Relaxed structures from a DFT study of the reaction O-H* + TiCl4 → O-TiCl3* + HCl (first ligand exchange) on hydroxylated monoclinic HfO2(-111), with 2.3 terminal OH and 2.3 bridging OH per nm²

They can include metastable forms and reference structures, such as a clean host or a free molecule. Learned potentials proposed many of the starting structures, and made any amorphous part.

A slab (Cl4H12Hf36O78Ti), relaxed in r2SCAN+rVV10 with the first 45 atoms held:
131
Lattice="11.8704 0 0 -4.9449 11.0328 0 0 0 27.5" pbc="T T F"
H 5.751 0.775 6.004
H 0.148 4.439 6
H 6.411 8.122 6.001
O 6.536 0.742 6.556
O 0.933 4.409 6.553
O 7.196 8.091 6.554
H 7.313 2.317 6.789
H 1.708 5.995 6.787
H -3.897 9.674 6.787
O 7.827 3.063 7.194
O 2.221 6.74 7.193
O -3.384 10.418 7.194
O 10.59 0.437 7.717
O 4.985 4.115 7.717
O -0.62 7.793 7.717
O 4.18 0.523 7.891
O -1.425 4.201 7.891
O 4.84 7.878 7.891
O 1.743 1.992 8.309
Hf 9.5 2.307 8.263
O 8.008 5.67 8.308
Hf 3.895 5.984 8.263
O 2.403 9.348 8.307
Hf -1.71 9.662 8.263
Hf 6.26 0.164 8.485
O 8.253 0.694 8.528
Hf 3.756 2.563 8.468
Hf 0.655 3.841 8.484
O 2.648 4.372 8.528
Hf -1.849 6.241 8.467
Hf 6.92 7.519 8.484
O -2.957 8.05 8.527
Hf 4.416 9.918 8.467
Hf 0.508 0.409 8.787
Hf 6.774 4.087 8.787
Hf 1.168 7.764 8.787
O 5.817 2.115 9.188
O 0.213 5.793 9.187
O 6.478 9.47 9.187
O -0.555 2.245 9.378
O 5.71 5.923 9.378
O 0.105 9.6 9.378
O 8.502 3.201 9.728
O 2.897 6.879 9.728
O -2.708 10.556 9.728
O 3.7 2.778 10.435
O -1.903 6.44 10.432
O 4.362 10.119 10.436
O 6.609 0.148 10.789
O 1.016 3.828 10.792
O 7.275 7.518 10.796
O 0.204 0.29 10.942
O 6.468 3.984 10.946
O 0.861 7.653 10.936
Hf 5.485 1.99 11.308
Hf -0.103 5.648 11.291
Hf 6.145 9.334 11.293
Hf 0.386 9.633 11.542
O 4.218 0.412 11.599
Hf -0.263 2.28 11.55
O -1.376 4.087 11.606
Hf 5.992 5.967 11.585
O 4.879 7.771 11.602
O 9.634 1.668 11.675
Hf 8.516 3.481 11.742
O 4.031 5.368 11.711
O -1.603 9.036 11.669
Hf -2.696 10.861 11.744
Hf 2.907 7.179 11.753
Hf 8.355 0.118 11.982
Hf 2.77 3.792 12.004
Hf -2.844 7.466 11.972
O 1.764 1.792 12.345
O 8.051 5.465 12.333
O 2.414 9.155 12.345
O 7.241 1.953 12.49
O 1.643 5.636 12.506
O -3.991 9.306 12.553
O -1.051 6.683 12.833
O 4.532 2.98 12.863
O 5.213 10.319 12.871
O -0.289 2.535 13.579
O 6.057 6.323 13.615
O 0.341 9.872 13.574
O 8.826 3.516 13.906
O 3.205 7.251 13.938
O -2.402 10.873 13.894
O 8.015 0.003 14.053
O 2.395 3.629 14.089
O -3.174 7.344 14.078
Hf 7.769 5.33 14.444
Hf 1.47 1.689 14.507
Hf 2.109 9.058 14.501
O 5.592 1.373 14.729
O 0.001 5.065 14.728
Hf -3.612 9.297 14.712
Hf 7.583 1.919 14.807
Hf 1.998 5.602 14.791
Hf -1.092 6.885 14.791
Hf 5.149 10.599 14.826
Hf 4.481 3.205 14.865
O 6.517 3.758 14.905
O 0.254 0.088 14.983
O 0.902 7.45 14.998
O 6.306 8.745 15
Hf -0.602 10.838 15.049
Hf -1.252 3.473 15.053
Hf 4.941 7.186 15.119
O 4.081 5.234 15.18
O 9.666 1.563 15.401
O -1.621 8.927 15.447
O -2.318 5.36 15.51
O 3.903 9.093 15.512
O 3.245 1.62 15.571
O 0.424 2.71 16.098
O 1.05 10.056 16.094
O 6.744 6.184 16.152
H 0.957 3.448 16.501
H 1.58 10.806 16.501
O 7.281 1.224 16.688
O 1.769 4.979 16.693
O -3.706 9.006 16.956
H 7.986 1.297 17.336
H 2.532 4.968 17.281
H -2.843 8.748 17.305
H 7.486 8.535 17.465
Cl 4.889 3.683 17.708
Ti 6.401 5.474 17.712
Cl 4.408 7 17.658
Cl 8.149 4.056 17.947
Cl 7.182 6.888 19.289

A slab (Cl4H12Hf36O78Ti), relaxed in r2SCAN+rVV10 with the first 45 atoms held:
131
Lattice="11.8704 0 0 -4.9449 11.0328 0 0 0 27.5" pbc="T T F"
H 5.751 0.775 6.004
H 0.148 4.439 6
H 6.411 8.122 6.001
O 6.536 0.742 6.556
O 0.933 4.409 6.553
O 7.196 8.091 6.554
H 7.313 2.317 6.789
H 1.708 5.995 6.787
H -3.897 9.674 6.787
O 7.827 3.063 7.194
O 2.221 6.74 7.193
O -3.384 10.418 7.194
O 10.59 0.437 7.717
O 4.985 4.115 7.717
O -0.62 7.793 7.717
O 4.18 0.523 7.891
O -1.425 4.201 7.891
O 4.84 7.878 7.891
O 1.743 1.992 8.309
Hf 9.5 2.307 8.263
O 8.008 5.67 8.308
Hf 3.895 5.984 8.263
O 2.403 9.348 8.307
Hf -1.71 9.662 8.263
Hf 6.26 0.164 8.485
O 8.253 0.694 8.528
Hf 3.756 2.563 8.468
Hf 0.655 3.841 8.484
O 2.648 4.372 8.528
Hf -1.849 6.241 8.467
Hf 6.92 7.519 8.484
O -2.957 8.05 8.527
Hf 4.416 9.918 8.467
Hf 0.508 0.409 8.787
Hf 6.774 4.087 8.787
Hf 1.168 7.764 8.787
O 5.817 2.115 9.188
O 0.213 5.793 9.187
O 6.478 9.47 9.187
O -0.555 2.245 9.378
O 5.71 5.923 9.378
O 0.105 9.6 9.378
O 8.502 3.201 9.728
O 2.897 6.879 9.728
O -2.708 10.556 9.728
O 3.7 2.778 10.435
O -1.903 6.44 10.432
O 4.362 10.119 10.436
O 6.609 0.148 10.789
O 1.016 3.828 10.792
O 7.275 7.518 10.796
O 0.204 0.29 10.942
O 6.468 3.985 10.946
O 0.861 7.653 10.936
Hf 5.486 1.99 11.308
Hf -0.103 5.648 11.291
Hf 6.144 9.334 11.293
Hf 0.386 9.633 11.542
O 4.218 0.412 11.599
Hf -0.263 2.28 11.55
O -1.376 4.087 11.606
Hf 5.992 5.967 11.585
O 4.879 7.771 11.602
O 9.634 1.668 11.675
Hf 8.516 3.481 11.742
O 4.031 5.368 11.711
O -1.603 9.036 11.669
Hf -2.696 10.862 11.743
Hf 2.907 7.179 11.753
Hf 8.355 0.118 11.982
Hf 2.769 3.792 12.004
Hf -2.844 7.466 11.972
O 1.764 1.793 12.345
O 8.051 5.465 12.333
O 2.413 9.155 12.345
O 7.241 1.953 12.49
O 1.643 5.636 12.506
O -3.991 9.306 12.553
O -1.051 6.684 12.833
O 4.532 2.98 12.863
O 5.213 10.318 12.871
O -0.289 2.535 13.579
O 6.057 6.323 13.615
O 0.341 9.872 13.574
O 8.826 3.516 13.906
O 3.205 7.251 13.938
O -2.403 10.874 13.893
O 8.014 0.003 14.053
O 2.395 3.629 14.088
O -3.175 7.344 14.078
Hf 7.769 5.331 14.444
Hf 1.47 1.689 14.506
Hf 2.108 9.058 14.501
O 5.591 1.372 14.729
O 0.001 5.065 14.728
Hf -3.611 9.298 14.711
Hf 7.583 1.918 14.808
Hf 1.998 5.602 14.791
Hf -1.092 6.886 14.791
Hf 5.149 10.599 14.826
Hf 4.481 3.205 14.864
O 6.517 3.758 14.905
O 0.254 0.088 14.983
O 0.902 7.45 14.999
O 6.306 8.745 15.001
Hf -0.602 10.838 15.049
Hf -1.252 3.474 15.053
Hf 4.941 7.186 15.119
O 4.081 5.234 15.181
O 9.666 1.563 15.401
O -1.623 8.927 15.446
O -2.317 5.361 15.51
O 3.902 9.093 15.512
O 3.245 1.62 15.571
O 0.424 2.71 16.097
O 1.05 10.055 16.093
O 6.746 6.184 16.153
H 0.957 3.448 16.502
H 1.579 10.804 16.501
O 7.281 1.221 16.688
O 1.769 4.979 16.694
O -3.713 9.004 16.956
H 7.983 1.297 17.339
H 2.534 4.968 17.28
H -2.861 8.734 17.32
H 7.463 8.541 17.45
Cl 4.889 3.682 17.71
Ti 6.403 5.47 17.711
Cl 4.412 7.001 17.658
Cl 8.152 4.05 17.94
Cl 7.182 6.874 19.296

A slab (Cl4H12Hf36O78Ti), relaxed in r2SCAN+rVV10 with the first 45 atoms held:
131
Lattice="11.8704 0 0 -4.9449 11.0328 0 0 0 27.5" pbc="T T F"
H 5.751 0.775 6.004
H 0.148 4.439 6
H 6.411 8.122 6.001
O 6.536 0.742 6.556
O 0.933 4.409 6.553
O 7.196 8.091 6.554
H 7.313 2.317 6.789
H 1.708 5.995 6.787
H -3.897 9.674 6.787
O 7.827 3.063 7.194
O 2.221 6.74 7.193
O -3.384 10.418 7.194
O 10.59 0.437 7.717
O 4.985 4.115 7.717
O -0.62 7.793 7.717
O 4.18 0.523 7.891
O -1.425 4.201 7.891
O 4.84 7.878 7.891
O 1.743 1.992 8.309
Hf 9.5 2.307 8.263
O 8.008 5.67 8.308
Hf 3.895 5.984 8.263
O 2.403 9.348 8.307
Hf -1.71 9.662 8.263
Hf 6.26 0.164 8.485
O 8.253 0.694 8.528
Hf 3.756 2.563 8.468
Hf 0.655 3.841 8.484
O 2.648 4.372 8.528
Hf -1.849 6.241 8.467
Hf 6.92 7.519 8.484
O -2.957 8.05 8.527
Hf 4.416 9.918 8.467
Hf 0.508 0.409 8.787
Hf 6.774 4.087 8.787
Hf 1.168 7.764 8.787
O 5.817 2.116 9.188
O 0.213 5.793 9.187
O 6.478 9.47 9.187
O -0.556 2.245 9.378
O 5.71 5.923 9.378
O 0.104 9.6 9.378
O 8.502 3.201 9.728
O 2.897 6.879 9.728
O -2.708 10.556 9.728
O 3.699 2.778 10.435
O -1.903 6.44 10.432
O 4.362 10.119 10.436
O 6.609 0.147 10.789
O 1.016 3.828 10.791
O 7.275 7.518 10.796
O 0.204 0.29 10.942
O 6.468 3.985 10.946
O 0.861 7.653 10.936
Hf 5.485 1.99 11.308
Hf -0.103 5.648 11.291
Hf 6.144 9.334 11.293
Hf -0.263 2.279 11.55
Hf 0.386 9.633 11.542
O 4.218 0.412 11.599
O -1.376 4.087 11.606
Hf 5.992 5.967 11.585
O 4.879 7.771 11.602
O 9.634 1.667 11.674
Hf 8.516 3.48 11.742
O 4.031 5.367 11.711
O -1.603 9.036 11.668
Hf -2.696 10.861 11.743
Hf 2.907 7.179 11.753
Hf 8.355 0.118 11.981
Hf 2.769 3.791 12.004
Hf -2.844 7.466 11.972
O 1.764 1.792 12.345
O 8.051 5.465 12.333
O 2.414 9.155 12.345
O 7.241 1.953 12.49
O 1.643 5.636 12.506
O -3.991 9.306 12.553
O -1.052 6.683 12.833
O 4.532 2.98 12.863
O 5.214 10.319 12.871
O -0.289 2.535 13.579
O 6.057 6.323 13.615
O 0.341 9.872 13.574
O 8.826 3.516 13.905
O 3.205 7.251 13.937
O -2.402 10.873 13.893
O 8.015 0.003 14.053
O 2.395 3.628 14.089
O -3.174 7.344 14.078
Hf 7.769 5.33 14.443
Hf 1.47 1.689 14.507
Hf 2.108 9.058 14.501
O 5.591 1.373 14.729
O 0.001 5.065 14.727
Hf -3.612 9.297 14.712
Hf 7.583 1.918 14.807
Hf 1.998 5.602 14.791
Hf -1.092 6.885 14.791
Hf 5.149 10.599 14.826
Hf 4.481 3.205 14.864
O 6.517 3.758 14.904
O 0.253 0.088 14.982
O 0.902 7.45 14.998
O 6.306 8.745 15
Hf -0.602 10.838 15.049
Hf -1.253 3.473 15.052
Hf 4.941 7.186 15.118
O 4.08 5.234 15.18
O 9.666 1.563 15.401
O -1.621 8.927 15.447
O -2.318 5.36 15.51
O 3.902 9.093 15.512
O 3.244 1.619 15.571
O 0.424 2.71 16.097
O 1.05 10.055 16.093
O 6.744 6.184 16.152
H 0.957 3.448 16.501
H 1.58 10.804 16.502
O 7.283 1.224 16.687
O 1.768 4.979 16.693
O -3.706 9.009 16.956
H 7.985 1.301 17.337
H 2.531 4.969 17.281
H -2.842 8.75 17.303
H 7.487 8.537 17.466
Cl 4.889 3.683 17.707
Ti 6.401 5.476 17.712
Cl 4.406 6.998 17.658
Cl 8.148 4.058 17.949
Cl 7.182 6.892 19.288

A slab (Cl3H11Hf36O78Ti), relaxed in r2SCAN+rVV10 with the first 45 atoms held:
129
Lattice="11.8704 0 0 -4.9449 11.0328 0 0 0 27.5" pbc="T T F"
H 5.751 0.775 6.004
H 0.148 4.439 6
H 6.411 8.122 6.001
O 6.536 0.742 6.556
O 0.933 4.409 6.553
O 7.196 8.091 6.554
H 7.313 2.317 6.789
H 1.708 5.995 6.787
H -3.897 9.674 6.787
O 7.827 3.063 7.194
O 2.221 6.74 7.193
O -3.384 10.418 7.194
O 10.59 0.437 7.717
O 4.985 4.115 7.717
O -0.62 7.793 7.717
O 4.18 0.523 7.891
O -1.425 4.201 7.891
O 4.84 7.878 7.891
O 1.743 1.992 8.309
Hf 9.5 2.307 8.263
O 8.008 5.67 8.308
Hf 3.895 5.984 8.263
O 2.403 9.348 8.307
Hf -1.71 9.662 8.263
Hf 6.26 0.164 8.485
O 8.253 0.694 8.528
Hf 3.756 2.563 8.468
Hf 0.655 3.841 8.484
O 2.648 4.372 8.528
Hf -1.849 6.241 8.467
Hf 6.92 7.519 8.484
O -2.957 8.05 8.527
Hf 4.416 9.918 8.467
Hf 0.508 0.409 8.787
Hf 6.774 4.087 8.787
Hf 1.168 7.764 8.787
O 5.817 2.115 9.188
O 0.213 5.793 9.187
O 6.478 9.47 9.187
O -0.555 2.245 9.378
O 5.71 5.923 9.378
O 0.105 9.6 9.378
O 8.502 3.201 9.728
O 2.897 6.879 9.728
O -2.708 10.556 9.728
O 3.696 2.757 10.429
O -1.909 6.449 10.438
O 4.362 10.119 10.435
O 6.606 0.139 10.788
O 1.006 3.821 10.784
O 7.285 7.512 10.802
O 0.209 0.29 10.943
O 6.475 3.983 10.938
O 0.862 7.663 10.941
Hf 5.493 1.975 11.29
Hf -0.12 5.658 11.305
Hf 6.153 9.332 11.296
Hf -0.267 2.273 11.538
Hf 5.999 5.963 11.541
O 4.223 0.412 11.629
O -1.382 4.084 11.609
O 4.884 7.773 11.605
Hf 0.386 9.634 11.585
O 9.627 1.672 11.665
Hf 8.513 3.485 11.749
O 4.024 5.369 11.669
Hf 2.9 7.182 11.747
O -1.592 9.031 11.686
Hf -2.688 10.846 11.755
Hf 8.357 0.118 11.98
Hf 2.757 3.81 11.963
Hf -2.827 7.455 12.012
O 1.778 1.783 12.355
O 8.042 5.469 12.366
O 2.417 9.159 12.359
O 7.23 1.94 12.488
O 1.632 5.641 12.485
O -3.974 9.305 12.546
O 4.56 3.025 12.822
O -1.059 6.654 12.866
O 5.209 10.346 12.854
O -0.282 2.526 13.563
O 5.997 6.247 13.572
O 0.334 9.87 13.63
O 8.798 3.473 13.894
O 3.211 7.201 13.907
O 2.419 3.693 14.037
O -2.379 10.857 13.966
O -3.138 7.35 14.139
O 3.089 11.023 14.077
Hf 1.47 1.695 14.494
Hf 7.734 5.334 14.491
Hf 2.109 9.037 14.501
O 5.599 1.415 14.746
O -0.005 5.042 14.745
Hf 7.597 1.92 14.813
Hf 4.497 3.263 14.774
Hf 1.991 5.604 14.795
O 6.271 8.756 14.794
Hf -3.644 9.303 14.758
Hf 5.14 10.569 14.815
Hf -1.087 6.807 14.888
O 0.243 0.095 14.988
Hf -1.267 3.432 15.036
O 6.515 3.777 14.981
Hf 4.994 7.152 15.033
O 0.908 7.432 14.962
Hf -0.584 10.921 15.143
O 9.672 1.552 15.414
O 4.069 5.266 15.391
O 3.264 1.768 15.48
O 9.502 5.24 15.514
O -1.558 8.926 15.576
O 3.926 9.013 15.556
O 0.428 2.701 16.08
O 6.673 6.354 16.098
O 1.152 10.068 16.071
H 0.944 3.451 16.489
H 7.183 7.017 16.594
H 1.645 10.775 16.552
O 7.315 1.383 16.742
O 1.729 4.962 16.699
O -3.76 8.782 16.804
H 8.07 1.387 17.335
H 2.486 4.939 17.289
Ti -2.175 8.817 17.502
Cl -0.927 6.848 17.567
Cl -1.321 10.98 17.696
Cl -2.616 8.698 19.695

A slab (Cl3H11Hf36O78Ti), relaxed in r2SCAN+rVV10 with the first 45 atoms held:
129
Lattice="11.8704 0 0 -4.9449 11.0328 0 0 0 27.5" pbc="T T F"
H 5.751 0.775 6.004
H 0.148 4.439 6
H 6.411 8.122 6.001
O 6.536 0.742 6.556
O 0.933 4.409 6.553
O 7.196 8.091 6.554
H 7.313 2.317 6.789
H 1.708 5.995 6.787
H -3.897 9.674 6.787
O 7.827 3.063 7.194
O 2.221 6.74 7.193
O -3.384 10.418 7.194
O 10.59 0.437 7.717
O 4.985 4.115 7.717
O -0.62 7.793 7.717
O 4.18 0.523 7.891
O -1.425 4.201 7.891
O 4.84 7.878 7.891
O 1.743 1.992 8.309
Hf 9.5 2.307 8.263
O 8.008 5.67 8.308
Hf 3.895 5.984 8.263
O 2.403 9.348 8.307
Hf -1.71 9.662 8.263
Hf 6.26 0.164 8.485
O 8.253 0.694 8.528
Hf 3.756 2.563 8.468
Hf 0.655 3.841 8.484
O 2.648 4.372 8.528
Hf -1.849 6.241 8.467
Hf 6.92 7.519 8.484
O -2.957 8.05 8.527
Hf 4.416 9.918 8.467
Hf 0.508 0.409 8.787
Hf 6.774 4.087 8.787
Hf 1.168 7.764 8.787
O 5.817 2.115 9.188
O 0.213 5.793 9.187
O 6.478 9.47 9.187
O -0.555 2.245 9.378
O 5.71 5.923 9.378
O 0.105 9.6 9.378
O 8.502 3.201 9.728
O 2.897 6.879 9.728
O -2.708 10.556 9.728
O 3.696 2.763 10.43
O -1.909 6.448 10.437
O 4.363 10.122 10.435
O 6.606 0.141 10.787
O 1.008 3.819 10.786
O 7.285 7.512 10.8
O 0.21 0.29 10.943
O 6.474 3.984 10.938
O 0.861 7.663 10.941
Hf 5.491 1.977 11.29
Hf -0.117 5.656 11.302
Hf 6.152 9.332 11.296
Hf -0.266 2.272 11.539
Hf 5.999 5.964 11.542
O 4.223 0.411 11.625
O -1.379 4.082 11.608
O 4.882 7.774 11.598
Hf 0.387 9.635 11.584
O 9.629 1.671 11.666
Hf 8.513 3.484 11.748
O 4.025 5.37 11.678
Hf 2.899 7.182 11.748
O -1.592 9.029 11.686
Hf -2.687 10.843 11.753
Hf 8.357 0.119 11.98
Hf 2.756 3.812 11.974
Hf -2.829 7.454 12.009
O 1.782 1.78 12.356
O 8.045 5.468 12.364
O 2.417 9.163 12.356
O 7.23 1.942 12.488
O 1.632 5.642 12.483
O -3.975 9.305 12.545
O 4.553 3.019 12.826
O -1.06 6.649 12.862
O 5.21 10.345 12.854
O -0.277 2.525 13.566
O 6.015 6.274 13.567
O 0.335 9.872 13.629
O 8.807 3.472 13.891
O 3.21 7.216 13.91
O -2.375 10.85 13.964
O 2.404 3.687 14.055
O -3.133 7.354 14.137
O 3.093 11.025 14.078
Hf 1.481 1.688 14.486
Hf 7.734 5.335 14.488
Hf 2.113 9.04 14.501
O 5.608 1.408 14.751
Hf 7.602 1.92 14.815
Hf 4.5 3.259 14.779
O -0.003 5.043 14.76
Hf 2.008 5.614 14.81
O 6.274 8.758 14.799
Hf -3.645 9.303 14.757
Hf 5.143 10.57 14.816
Hf -1.085 6.807 14.874
O 0.901 7.438 14.946
O 0.246 0.097 14.987
Hf -1.266 3.435 15.029
O 6.523 3.773 14.97
Hf 4.995 7.151 15.036
Hf -0.577 10.92 15.145
O 4.097 5.248 15.315
O 9.681 1.556 15.419
O 3.267 1.755 15.479
O 9.5 5.242 15.511
O -1.555 8.917 15.587
O 3.93 9.018 15.557
O 0.444 2.703 16.091
O 6.674 6.348 16.097
O 1.152 10.063 16.077
H 0.984 3.398 16.519
H 7.178 6.999 16.612
H 1.648 10.771 16.556
O 7.322 1.378 16.742
O 1.864 5.211 16.758
O -3.762 8.808 16.814
H 8.075 1.384 17.338
H 1.155 5.548 17.313
Ti -2.176 8.83 17.502
Cl -0.938 6.825 17.577
Cl -1.326 10.984 17.703
Cl -2.603 8.674 19.695

A slab (Cl3H11Hf36O78Ti), relaxed in r2SCAN+rVV10 with the first 45 atoms held:
129
Lattice="11.8704 0 0 -4.9449 11.0328 0 0 0 27.5" pbc="T T F"
H 5.751 0.775 6.004
H 0.148 4.439 6
H 6.411 8.122 6.001
O 6.536 0.742 6.556
O 0.933 4.409 6.553
O 7.196 8.091 6.554
H 7.313 2.317 6.789
H 1.708 5.995 6.787
H -3.897 9.674 6.787
O 7.827 3.063 7.194
O 2.221 6.74 7.193
O -3.384 10.418 7.194
O 10.59 0.437 7.717
O 4.985 4.115 7.717
O -0.62 7.793 7.717
O 4.18 0.523 7.891
O -1.425 4.201 7.891
O 4.84 7.878 7.891
O 1.743 1.992 8.309
Hf 9.5 2.307 8.263
O 8.008 5.67 8.308
Hf 3.895 5.984 8.263
O 2.403 9.348 8.307
Hf -1.71 9.662 8.263
Hf 6.26 0.164 8.485
O 8.253 0.694 8.528
Hf 3.756 2.563 8.468
Hf 0.655 3.841 8.484
O 2.648 4.372 8.528
Hf -1.849 6.241 8.467
Hf 6.92 7.519 8.484
O -2.957 8.05 8.527
Hf 4.416 9.918 8.467
Hf 0.508 0.409 8.787
Hf 6.774 4.087 8.787
Hf 1.168 7.764 8.787
O 5.817 2.115 9.188
O 0.213 5.793 9.187
O 6.478 9.47 9.187
O -0.555 2.245 9.378
O 5.71 5.923 9.378
O 0.105 9.6 9.378
O 8.502 3.201 9.728
O 2.897 6.879 9.728
O -2.708 10.556 9.728
O 3.708 2.773 10.447
O -1.898 6.459 10.428
O 4.355 10.127 10.432
O 6.61 0.159 10.803
O 1.024 3.827 10.798
O 7.272 7.5 10.773
O 0.2 0.303 10.937
O 6.469 3.968 10.945
O 0.869 7.667 10.943
Hf 5.477 1.988 11.32
Hf -0.103 5.657 11.291
Hf 6.15 9.327 11.289
Hf -0.265 2.287 11.535
Hf 6 5.953 11.544
O 4.217 0.409 11.62
O -1.387 4.097 11.566
O 4.883 7.765 11.602
Hf 0.39 9.647 11.583
O 9.62 1.686 11.686
Hf 8.517 3.505 11.74
O 4.029 5.349 11.697
Hf 2.906 7.168 11.746
O -1.574 9.039 11.702
Hf -2.704 10.844 11.749
Hf 8.364 0.116 11.981
Hf 2.774 3.788 12.021
Hf -2.851 7.474 11.972
O 8.035 5.476 12.33
O 1.77 1.788 12.353
O 2.435 9.153 12.356
O 7.232 1.946 12.549
O 1.635 5.643 12.5
O -3.98 9.296 12.477
O -1.056 6.673 12.836
O 5.197 10.351 12.841
O 4.564 2.931 12.927
O -0.263 2.615 13.547
O 5.991 6.233 13.566
O 0.431 9.973 13.638
O 8.851 3.562 13.891
O 3.199 7.223 13.912
O -2.446 10.834 13.916
O 2.423 3.713 14.09
O -3.196 7.319 14.06
O 3.08 11.018 14.104
Hf 1.437 1.691 14.478
Hf 7.74 5.372 14.488
Hf 2.161 9.042 14.485
Hf 7.699 1.968 14.735
O 0.009 5.093 14.742
O 6.257 8.74 14.704
Hf 1.99 5.63 14.816
Hf -1.115 6.882 14.795
Hf -3.641 9.257 14.801
Hf 5.164 10.562 14.803
Hf 4.488 3.288 14.937
O 6.529 3.753 14.851
O 0.233 0.091 14.98
Hf -1.232 3.505 15.046
Hf 5.015 7.159 15.036
O 0.913 7.489 15.042
Hf -0.744 10.788 15.101
O 5.686 1.317 15.24
O 9.714 1.572 15.265
O 3.252 1.684 15.344
O -1.539 8.864 15.3
O 4.064 5.288 15.393
O -2.336 5.344 15.563
O 3.941 9.009 15.569
O 0.427 2.72 16.082
O 6.689 6.378 16.08
O 1.229 10.104 16.22
H 0.952 3.456 16.501
H 7.211 7.094 16.527
O 1.724 5.002 16.726
O 7.974 8.688 16.713
O 7.634 1.775 16.794
H 1.065 9.481 16.943
Ti 6.15 1.042 17.205
H 2.484 4.933 17.311
H -3.179 8.801 17.345
Cl 4.967 3.062 17.605
Cl -1.23 10.897 17.564
Cl 6.66 0.072 19.16

A slab (Cl3H11Hf36O78Ti), relaxed in r2SCAN+rVV10 with the first 45 atoms held:
129
Lattice="11.8704 0 0 -4.9449 11.0328 0 0 0 27.5" pbc="T T F"
H 5.751 0.775 6.004
H 0.148 4.439 6
H 6.411 8.122 6.001
O 6.536 0.742 6.556
O 0.933 4.409 6.553
O 7.196 8.091 6.554
H 7.313 2.317 6.789
H 1.708 5.995 6.787
H -3.897 9.674 6.787
O 7.827 3.063 7.194
O 2.221 6.74 7.193
O -3.384 10.418 7.194
O 10.59 0.437 7.717
O 4.985 4.115 7.717
O -0.62 7.793 7.717
O 4.18 0.523 7.891
O -1.425 4.201 7.891
O 4.84 7.878 7.891
O 1.743 1.992 8.309
Hf 9.5 2.307 8.263
O 8.008 5.67 8.308
Hf 3.895 5.984 8.263
O 2.403 9.348 8.307
Hf -1.71 9.662 8.263
Hf 6.26 0.164 8.485
O 8.253 0.694 8.528
Hf 3.756 2.563 8.468
Hf 0.655 3.841 8.484
O 2.648 4.372 8.528
Hf -1.849 6.241 8.467
Hf 6.92 7.519 8.484
O -2.957 8.05 8.527
Hf 4.416 9.918 8.467
Hf 0.508 0.409 8.787
Hf 6.774 4.087 8.787
Hf 1.168 7.764 8.787
O 5.817 2.116 9.188
O 0.213 5.793 9.187
O 6.478 9.47 9.187
O -0.556 2.245 9.378
O 5.71 5.923 9.378
O 0.104 9.6 9.378
O 8.502 3.201 9.728
O 2.897 6.879 9.728
O -2.708 10.556 9.728
O 3.695 2.757 10.429
O -1.909 6.449 10.438
O 4.362 10.119 10.435
O 6.606 0.139 10.787
O 1.006 3.821 10.784
O 7.285 7.512 10.802
O 0.209 0.29 10.943
O 6.475 3.984 10.937
O 0.861 7.662 10.941
Hf 5.493 1.975 11.289
Hf -0.12 5.658 11.305
Hf 6.153 9.332 11.296
Hf -0.268 2.273 11.538
Hf 5.999 5.963 11.541
O 4.223 0.412 11.629
O -1.382 4.083 11.609
O 4.884 7.773 11.605
Hf 0.385 9.634 11.585
O 9.627 1.672 11.665
Hf 8.513 3.485 11.749
O 4.023 5.369 11.668
Hf 2.9 7.182 11.747
O -1.593 9.031 11.685
Hf -2.688 10.846 11.754
Hf 8.357 0.118 11.98
Hf 2.756 3.81 11.963
Hf -2.827 7.455 12.012
O 1.778 1.783 12.355
O 8.042 5.469 12.366
O 2.417 9.16 12.358
O 7.23 1.94 12.487
O 1.632 5.641 12.485
O -3.974 9.305 12.546
O 4.56 3.026 12.822
O -1.059 6.654 12.866
O 5.209 10.346 12.854
O -0.282 2.526 13.563
O 5.997 6.247 13.572
O 0.334 9.869 13.629
O 8.798 3.473 13.894
O 3.21 7.201 13.907
O 2.419 3.693 14.037
O -2.379 10.857 13.965
O -3.138 7.35 14.139
O 3.089 11.023 14.077
Hf 1.47 1.695 14.494
Hf 7.734 5.334 14.491
Hf 2.109 9.037 14.501
O 5.599 1.415 14.745
O -0.005 5.042 14.745
Hf 7.596 1.92 14.812
Hf 4.497 3.263 14.775
Hf 1.991 5.604 14.795
O 6.271 8.756 14.794
Hf -3.645 9.303 14.758
Hf 5.14 10.569 14.815
Hf -1.087 6.806 14.888
O 0.243 0.095 14.988
Hf -1.267 3.431 15.036
O 6.515 3.777 14.98
Hf 4.994 7.152 15.033
O 0.908 7.432 14.962
Hf -0.584 10.921 15.143
O 9.672 1.552 15.414
O 4.069 5.266 15.391
O 3.264 1.767 15.48
O 9.501 5.239 15.514
O -1.558 8.926 15.576
O 3.926 9.013 15.556
O 0.428 2.701 16.08
O 6.673 6.353 16.098
O 1.152 10.068 16.071
H 0.943 3.45 16.489
H 7.182 7.016 16.596
H 1.645 10.774 16.553
O 7.314 1.383 16.741
O 1.728 4.963 16.699
O -3.76 8.782 16.805
H 8.067 1.391 17.336
H 2.484 4.941 17.29
Ti -2.174 8.817 17.501
Cl -0.928 6.848 17.566
Cl -1.321 10.981 17.695
Cl -2.614 8.698 19.695
